Relaxed structures: amorphous Hf58Ta29Zr7Al6 oxide

A learned potential made each cell by melting and quenching, and DFT then relaxed it at 0 K.

A cell of the glass, with its volume free (Al2Hf19O70Ta10Zr2), relaxed in r2SCAN+rVV10:
103
Lattice="10.9671 0 0 0 10.9671 0 0 0 10.9671" pbc="T T T"
Ta 8.008 0.814 0.195
Hf 0.112 6.25 0.329
O 5.613 6.992 0.263
O 10.763 8.531 0.378
Ta 0.175 2.592 0.58
Hf 4.437 10.475 0.642
O 5.524 3.273 0.703
Ta 5.891 5.214 0.972
O 3.763 5.381 1.011
Hf 8.851 8.556 1.031
Hf 3.498 3.226 1.058
O 0.026 4.387 1.066
O 9.189 6.58 1.184
O 9.402 1.861 1.267
O 3.635 8.615 1.384
O 8.107 10.426 1.547
O 1.609 6.631 1.8
O 1.219 1.71 1.899
O 5.463 9.989 2.354
O 3.769 1.71 2.495
O 6.744 5.74 2.538
O 7.039 1.76 2.723
O 2.269 3.923 2.745
O 4.896 4.149 2.917
O 8.041 8.291 2.881
Ta 2.756 5.77 2.973
Al 4.48 8.637 3.148
O 9.068 4.185 3.208
Zr 8.72 6.138 3.158
O 4.343 6.828 3.227
Hf 8.894 2.277 3.278
Hf 7.161 9.991 3.543
O 10.339 7.129 3.621
Hf 1.967 2.134 3.731
Hf 5.346 2.274 3.697
O 8.991 0.043 3.935
O 10.857 1.823 4.014
O 3.172 9.266 4.138
Hf 5.621 5.501 4.435
O 1.523 6.163 4.502
O 5.839 8.532 4.487
O 5.856 0.438 4.657
O 3.588 5.139 4.9
O 7.523 6.245 4.862
O 0.402 9.526 4.921
O 3.694 2.097 4.959
Ta 10.478 0.244 5.064
O 6.185 3.604 5.208
O 8.558 2.356 5.294
Hf 0.109 7.527 5.332
O 1.619 0.707 5.462
O 1.51 3.297 5.524
O 7.5 9.802 5.74
Hf 2.406 9.753 5.78
Ta 2.057 5.02 6.048
Hf 7.092 7.765 6.138
O 9.262 7.715 6.22
O 5.553 6.226 6.414
Ta 5.93 10.75 6.438
Ta 7.589 3.138 6.647
O 1.811 8.065 6.634
O 3.929 10.881 6.559
Ta 2.901 1.935 6.744
O 0.272 5.889 6.733
O 9.928 0.338 6.78
O 3.506 3.729 6.978
O 6.489 1.369 7.186
O 8.561 4.755 7.348
O 5.966 9.105 7.639
O 2.732 5.86 7.666
O 1.361 2.1 7.94
Hf 9.595 6.591 7.915
O 8.72 2.356 7.976
Hf 4.687 5.094 7.994
O 7.577 7.175 8.145
O 6.342 3.756 8.212
Al 1.719 7.19 8.322
O 3.931 1.609 8.374
O 1.107 10.663 8.361
Zr 10.372 1.236 8.564
O 0.042 7.87 8.669
O 4.739 6.8 9.046
Hf 8.507 4.044 9.381
Ta 6.204 8.067 9.362
O 2.559 8.408 9.352
Hf 2.337 1.226 9.682
Hf 5.515 2.427 9.732
O 4.31 4.05 9.7
O 9.82 5.612 9.677
O 8.998 0.103 9.788
O 10.193 2.971 9.821
Hf 0.968 9.48 9.922
O 1.728 6.299 10.1
O 4.931 9.24 10.138
O 7.526 2.481 10.279
O 0.395 0.855 10.407
O 7.678 8.534 10.431
O 1.935 2.986 10.67
O 7.263 5.015 10.69
O 6.163 0.473 10.777
O 2.509 10.488 10.825
O 3.966 1.505 10.892
Hf 3.527 7.276 10.852

A cell of the glass, with its volume free (Al2Hf19O70Ta10Zr2), relaxed in r2SCAN+rVV10:
103
Lattice="10.7048 0 0 0 10.7048 0 0 0 10.7048" pbc="T T T"
O 8.613 4.092 0.143
O 9.273 6.6 0.051
O 3.821 7.429 0.117
O 7.109 2.11 0.151
O 2.57 3.885 0.277
Hf 7.74 0.026 0.38
O 3.921 1.834 0.47
O 6.65 6.384 0.714
Al 7.961 7.673 0.715
O 1.449 1.46 0.888
O 1.221 6.201 0.908
O 6.702 8.911 1.109
O 4.316 5.349 1.342
O 0.057 3.621 1.353
Al 7.557 3.377 1.458
O 9.501 0.174 1.601
Hf 9.863 5.347 1.567
Ta 3.88 3.47 1.724
Hf 2.867 0.135 1.796
O 4.522 9.748 1.754
Hf 2.844 7.038 1.885
Hf 0.005 9.249 1.9
O 6.726 0.51 2.142
O 5.838 3.587 2.112
O 2.043 8.842 2.087
O 9.314 7.762 2.185
Hf 10.647 1.905 2.312
O 8.055 4.93 2.457
O 8.545 2.386 2.588
Hf 6.168 5.71 2.583
O 3.832 1.726 2.945
O 4.735 7.242 2.851
O 1.159 0.22 2.961
O 2.791 4.085 3.109
Hf 5.945 9.176 3.113
O 0.097 5.51 3.392
O 7.113 7.347 3.503
O 8.08 9.655 3.496
Ta 7.925 0.814 3.621
O 2.397 6.55 3.816
O 0.601 2.948 4.019
O 9.89 0.935 4.147
O 10.579 8.942 4.169
Ta 1.417 4.777 4.42
Ta 8.817 7.946 4.361
O 5.462 5.207 4.536
O 6.117 0.261 4.574
O 4.55 8.796 4.645
O 2.959 0.12 4.857
Ta 4.156 1.703 4.88
Hf 4.156 6.727 4.892
Hf 0.941 10.419 5.016
O 5.783 2.713 5.261
O 9.706 6.708 5.434
O 8.039 1.546 5.479
Hf 9.926 2.612 5.572
O 2.948 2.862 5.643
O 8.438 4.036 5.563
O 7.894 8.69 5.779
O 2.749 5.442 5.908
O 0.305 4.379 6.049
Ta 6.561 4.381 6.092
O 7.106 6.195 6.145
O 0.224 0.972 6.418
Zr 3.957 9.531 6.487
Ta 6.669 0.708 6.597
O 4.625 0.837 6.613
O 4.714 7.466 6.685
O 1.914 9.515 6.802
Hf 9.318 5.524 6.965
O 6.01 9.706 7.199
O 5.082 4.356 7.262
Hf 6.735 7.817 7.297
Zr 3.138 4.081 7.371
O 8.298 0.048 7.466
O 9.597 2.6 7.73
O 7.699 4.533 7.914
O 6.646 2.044 8.029
O 8.604 7.258 7.954
Ta 9.948 0.616 8.149
O 10.548 9.485 8.208
O 3.622 2.252 8.634
O 10.568 5.724 8.597
O 3.698 9.242 8.561
O 1.476 3.608 8.784
O 3.369 5.509 8.902
O 1.178 0.789 8.979
Ta 1.798 9.462 9.015
O 1.46 7.567 9.069
Hf 8.224 3.095 9.22
O 5.909 7.617 9.211
Hf 9.984 7.773 9.298
Hf 5.378 2.015 9.677
Hf 1.558 5.54 9.728
O 9.117 1.155 9.78
O 5.976 0.043 9.912
Ta 2.18 2.216 9.931
O 5.611 3.975 9.968
Hf 5.115 5.932 10.091
O 8.552 8.986 10.257
Hf 4.831 9.14 10.393
O 2.935 10.215 10.526
O 0.493 9.175 10.655

A cell of the glass, with its volume free (Al2Hf19O67Ta8Zr3), relaxed in r2SCAN+rVV10:
99
Lattice="10.6746 0 0 0 10.6746 0 0 0 10.6746" pbc="T T T"
Ta 6.871 1.642 0.185
O 2.604 0.869 0.531
Hf 6.66 8.396 0.599
O 8.699 8.445 0.681
O 6.213 6.33 0.769
O 2.205 8.601 0.778
O 0.029 6.307 0.891
Ta 4.477 5.058 1.049
O 8.316 0.567 1.169
O 3.426 3.434 1.191
O 4.775 8.777 1.153
Hf 10.317 4.461 1.34
Hf 0.108 8.152 1.326
O 0.162 2.436 1.393
O 0.106 10.229 1.443
O 5.581 1.035 1.606
O 8.378 4.993 1.791
O 7.507 2.552 1.918
Hf 3.674 1.602 2.14
O 3.75 6.395 2.141
Ta 3.411 8.488 2.34
O 6.987 9.244 2.551
O 5.394 4.435 2.653
Hf 0.038 0.982 2.82
Ta 7.366 0.715 2.957
O 1.573 7.957 3.045
O 3.354 10.237 3.029
O 1.9 1.567 3.182
O 0.409 4.588 3.196
Hf 7.287 4.092 3.288
O 9.76 7.976 3.281
O 8.96 0.153 3.692
O 6.913 6.265 3.729
Hf 7.841 7.963 3.762
O 4.664 8.039 4.127
O 5.92 0.195 4.244
O 4.073 1.898 4.215
O 7.287 2.203 4.266
Hf 4.876 5.848 4.334
O 10.325 2.335 4.491
O 0.906 10.268 4.51
Al 2.629 0.645 4.566
Ta 0.503 8.087 4.646
Ta 10.47 4.138 4.84
O 8.61 4.556 4.863
O 3.075 5.569 4.887
O 5.965 4.138 5.075
O 0.274 6.292 5.201
O 7.205 8.757 5.406
Ta 5.452 9.396 5.356
Hf 5.642 1.97 5.523
O 3.595 10.235 5.663
O 2.091 7.983 5.76
O 1.805 1.454 6.103
O 10.123 8.863 6.142
O 1.148 4.118 6.24
O 5.529 6.229 6.324
Hf 0.087 0.194 6.354
Hf 7.292 4.987 6.544
Hf 2.051 6.03 6.531
O 8.303 6.681 6.691
O 5.995 0.247 6.754
O 9.216 1.159 6.871
O 4.226 2.376 6.959
O 4.995 8.646 7.128
Hf 2.925 9.112 7.212
Ta 2.355 2.912 7.296
O 6.71 2.891 7.272
O 9.008 3.958 7.511
O 3.302 4.635 7.491
Al 8.345 2.305 7.798
O 1.252 10.012 7.818
O 0.423 6.362 7.88
Hf 9.446 7.717 7.889
O 3.052 7.211 7.977
Hf 4.979 6.669 8.238
O 0.732 2.9 8.405
O 6.42 5.125 8.492
O 8.544 9.369 8.527
Zr 5.667 10.128 8.622
Hf 5.02 3.346 8.691
Hf 10.376 4.739 8.846
O 3.627 9.951 8.988
O 3.09 2.617 9.123
O 8.872 6.288 9.286
O 5.965 8.047 9.323
O 5.498 1.462 9.381
O 8.209 1.569 9.42
O 0.327 0.762 9.815
O 4.294 5.28 9.826
O 0.122 8.774 9.921
Hf 1.792 10.014 10.046
Zr 9.245 10.257 10.204
O 9.145 3.922 10.293
O 6.788 10.243 10.339
Hf 1.427 2.398 10.375
O 1.001 4.361 10.413
Zr 7.603 5.2 10.412
O 6.183 3.552 10.561

A cell of the glass, with its volume free (Al2Hf19O70Ta10Zr2), relaxed in r2SCAN+rVV10:
103
Lattice="10.8372 0 0 0 10.8372 0 0 0 10.8372" pbc="T T T"
O 6.55 2.065 0.139
O 3.379 10.514 0.051
O 8.614 0.408 0.232
O 4.004 2.041 0.49
O 5.935 7.157 0.544
O 1.282 1 0.67
Hf 3.515 3.998 0.651
O 10.11 3.246 0.829
O 7.773 4.176 0.772
O 6.008 10.53 0.756
Ta 8.493 2.068 1.016
Hf 10.326 8.045 1.131
O 3.444 8.263 1.142
Ta 6.353 5.52 1.204
Ta 5.216 1.22 1.657
O 1.952 3.882 1.741
O 9.345 6.282 1.694
Hf 2.288 10.189 1.706
O 1.308 7.077 1.828
Hf 0.717 2.45 2.165
O 4.803 4.949 2.156
O 0.332 9.679 2.209
O 9.714 1.36 2.441
O 7.031 1.759 2.379
O 8.73 8.717 2.391
O 4.265 10.507 2.594
O 6.964 5.906 3.02
O 2.062 1.127 3.115
O 4.645 2.245 3.162
Hf 9.574 10.349 3.288
Hf 8.57 7.052 3.601
O 0.087 3.629 3.699
Ta 1.691 7.222 3.662
O 3.033 5.939 3.822
O 2.569 8.886 3.758
O 10.603 7.543 3.889
O 7.851 0.114 4.181
Hf 5.162 5.624 4.223
Zr 6.64 1.973 4.447
O 8.354 2.996 4.401
O 5.219 7.702 4.409
Hf 4.441 9.518 4.451
Ta 3.086 1.712 4.729
O 4.855 0.661 4.894
O 2.724 3.492 4.864
Ta 9.794 3.91 5.143
O 10.299 10.091 5.116
O 5.665 3.695 5.151
O 9.254 5.755 5.19
O 8.483 8.301 5.232
O 1.159 6.311 5.485
Al 2.417 5.09 5.619
O 1.691 0.936 5.688
O 6.644 6.185 5.694
O 4.13 5.499 5.918
O 6.189 9.527 6.041
Hf 10.377 7.726 6.067
Hf 8.299 10.399 6.094
O 6.93 1.188 6.298
Al 5.952 7.751 6.301
O 3.647 9.9 6.29
O 0.192 3.446 6.476
O 1.282 8.743 6.512
O 3.921 1.927 6.749
O 9.65 1.023 6.778
Hf 4.605 3.817 6.899
O 8.573 3.764 6.953
Hf 0.588 10.755 6.971
Hf 5.221 0.35 7.065
O 4.358 7.659 7.082
Hf 7.861 5.608 7.21
O 2.599 4.445 7.337
O 9.792 9.263 7.457
O 9.444 6.823 7.636
Ta 2.871 8.576 7.684
O 7.013 7.521 7.807
Hf 9.955 2.597 8.018
O 6.078 4.603 7.989
O 7.82 10.372 8.148
O 2.219 10.334 8.377
O 5.986 2.064 8.544
O 1.801 7.039 8.533
O 0.619 1.336 8.605
Ta 8.387 8.488 8.718
O 5.14 10.424 8.947
Hf 1.668 4.973 8.988
O 10.679 4.189 9.133
O 8.061 5.16 9.345
Ta 6.802 3.544 9.51
O 3.604 8.24 9.503
O 8.497 2.474 9.576
Hf 6.934 0.342 9.775
Hf 2.302 1.11 9.83
O 2.509 3.211 9.761
O 7.023 9.048 9.982
O 9.332 7.909 10.228
O 3.01 5.639 10.457
O 5.453 4.438 10.594
O 0.49 6.215 10.566
Zr 9.649 5.076 10.747
Ta 2.207 7.446 10.685
Hf 5.018 8.999 10.702
O 1.047 8.919 10.801

A cell of the glass, with its volume free (Al2Hf19O70Ta10Zr2), relaxed in r2SCAN+rVV10:
103
Lattice="10.9208 0 0 0 10.9208 0 0 0 10.9208" pbc="T T T"
O 7.29 7.231 0.076
Ta 9.114 7.738 0.136
O 5.744 5.149 0.348
O 0.233 0.318 0.387
O 7.238 1.104 0.437
Hf 2.174 10.735 0.558
O 5.507 9.466 0.677
O 2.569 1.949 0.78
O 8.014 4.186 0.815
O 0.536 5.384 0.759
O 3.087 6.933 0.93
Hf 9.115 0.104 1.094
Ta 9.941 4.134 1.293
Hf 5.63 0.421 1.535
O 3.107 4.597 1.488
O 9.18 6.257 1.453
O 9.831 8.966 1.477
O 9.504 2.175 1.694
Hf 7.094 5.912 1.829
O 1.728 9.128 1.795
Zr 3.959 8.537 1.866
O 0.779 3.133 1.974
O 4.687 2.398 2.103
O 3.661 10.695 2.061
O 5.699 7.336 2.249
Hf 1.787 6.066 2.376
Ta 2.823 2.987 2.501
O 7.512 10.689 2.457
O 10.336 0.09 2.93
O 6.298 4.708 3.136
O 0.144 7.088 3.142
Hf 0.289 9.169 3.148
O 9.805 4.495 3.197
Hf 10.766 1.998 3.345
O 3.129 7.136 3.391
O 1.952 1.453 3.502
O 7.954 6.776 3.569
O 5.522 0.711 3.71
Hf 5.91 2.951 3.733
Al 9.597 6.204 3.7
O 1.723 4.622 3.793
O 4.689 9.139 3.758
O 7.728 2.123 3.87
Hf 6.418 7.977 4.056
Hf 3.481 10.898 4.242
O 3.87 3.335 4.328
O 2.055 9.476 4.334
Ta 7.422 0.257 4.464
O 7.692 9.309 4.67
O 10.551 9.129 5.091
O 10.877 2.91 5.231
Hf 3.325 7.925 5.255
O 9.165 0.721 5.388
O 10.011 6.204 5.478
O 5.313 7.173 5.458
Hf 0.816 4.858 5.631
O 1.558 6.8 5.612
O 5.922 2.953 5.798
O 3.614 1.254 5.858
O 3.881 9.742 6.011
O 6.388 0.218 6.08
Ta 3.967 3.115 6.304
Ta 0.117 7.96 6.382
Ta 9.631 2.115 6.546
O 7.19 5.614 6.519
O 2.353 4.008 6.568
O 8.955 3.912 6.771
O 3.594 7.136 7.163
Zr 4.856 10.903 7.282
Hf 6.968 3.72 7.376
O 4.99 4.542 7.45
Hf 5.529 6.539 7.396
O 9.492 7.943 7.392
O 7.969 1.827 7.636
Hf 8.883 6.075 7.588
O 0.035 5.372 7.66
O 1.359 8.646 7.668
O 10.823 1.582 7.824
O 4.263 1.958 8.038
O 7 7.62 8.239
O 4.608 9.254 8.503
Hf 2.917 8.095 8.836
O 6.531 10.647 8.791
O 7.685 5.033 8.936
O 6.536 2.886 9.401
O 1.627 3.279 9.428
O 2.074 0.733 9.51
Ta 7.454 1.183 9.457
O 2.342 6.157 9.536
Hf 0.636 5.077 9.575
O 4.789 6.979 9.592
O 9.96 6.691 9.717
Hf 0.258 1.763 9.792
Ta 3.42 2.134 9.824
Hf 6.31 8.745 9.763
O 9.252 0.97 9.914
O 3.972 3.938 9.938
O 10.214 3.583 10.284
Al 6.992 4.299 10.345
O 2.921 9.195 10.515
O 8.282 9.442 10.46
O 4.692 1.016 10.621
Ta 3.949 5.622 10.742

A cell of the glass, with its volume free (AlHf19O68Ta9Zr3), relaxed in r2SCAN+rVV10:
100
Lattice="10.8971 0 0 0 10.8971 0 0 0 10.8971" pbc="T T T"
O 7.852 2.788 0.216
Zr 8.597 8.986 0.231
O 2.937 0.856 0.283
O 1.701 6.533 0.276
O 0.275 9.611 0.526
O 2.111 3.616 0.565
O 4.746 2.92 0.885
O 5.746 0.382 1.134
O 10.027 5.018 1.058
O 3.528 9.217 1.084
Hf 9.086 1.741 1.238
O 0.304 1.335 1.463
Hf 1.062 5.141 1.497
O 8.95 10.631 1.46
O 6.258 4.545 1.757
O 8.447 7.69 1.861
Zr 8.075 5.645 1.963
Al 10.82 10.419 2.141
Hf 4.599 3.669 2.746
O 3.078 4.97 2.809
O 6.2 9.075 2.798
O 1.695 10.567 2.769
O 7.746 1.69 2.864
Ta 3.223 9.34 2.909
Hf 6.296 0.143 2.971
O 1.074 6.488 3.015
O 4.04 7.544 3.074
O 8.496 4.014 3.194
Hf 1.293 1.805 3.275
O 10.252 9.149 3.307
O 3.224 2.249 3.375
O 0.44 3.699 3.443
O 6.91 6.386 3.573
O 10.408 0.735 3.736
Hf 7.664 8.217 3.716
O 9.624 6.19 3.945
O 4.314 10.523 3.855
O 5.578 1.816 4.023
Ta 2.892 6.473 4.059
O 2.085 8.374 4.207
O 7.912 10.321 4.227
O 5.78 4.203 4.292
Ta 7.239 2.912 4.381
Hf 0.126 7.646 4.477
Ta 9.893 4.41 4.553
Ta 9.684 10.351 4.922
O 9.131 2.65 5.129
O 1.668 1.502 5.245
Hf 3.815 1.213 5.254
O 4.131 5.916 5.296
O 9.2 8.331 5.399
Hf 6.177 5.925 5.477
O 7.837 4.692 5.634
O 1.292 6.37 5.661
O 6.866 7.836 5.683
O 0.399 9.516 5.755
O 6.865 2.501 6.246
O 5.342 0.228 6.36
O 10.199 4.737 6.423
O 4.141 2.522 6.634
O 8.87 10.497 6.671
O 2.811 0.057 6.956
O 1.658 3.753 7.017
O 3.29 8.32 7.023
Hf 1.338 1.792 7.249
Hf 8.551 3.337 7.16
Ta 8.132 8.578 7.193
Ta 1.067 5.442 7.447
Hf 1.571 9.285 7.387
O 10.21 2.16 7.479
O 5.675 6.101 7.487
Hf 4.615 9.69 7.58
Hf 5.636 1.747 7.766
O 6.5 9.092 7.809
O 8.596 6.979 7.989
O 0.438 0.065 8.225
O 0.716 7.587 8.186
O 2.734 5.81 8.328
O 7.648 1.681 8.372
Hf 9.274 0.549 8.495
O 7.837 4.329 8.733
Ta 4.42 6.541 8.755
O 10.885 5.043 8.955
O 8.854 9.512 9.008
O 4.899 0.186 9.058
O 1.983 1.988 9.166
O 4.921 2.924 9.321
O 4.498 8.355 9.352
Zr 9.088 5.739 9.546
O 1.987 9.559 9.482
O 4.915 5.512 10.171
Hf 0.868 7.969 10.212
Hf 1.097 0.351 10.299
O 9.987 1.075 10.279
O 9.839 7.468 10.436
Ta 3.329 2.553 10.518
Hf 6.323 4.018 10.666
O 6.721 9.018 10.785
Hf 4.99 9.938 10.791
O 7.575 5.713 10.89
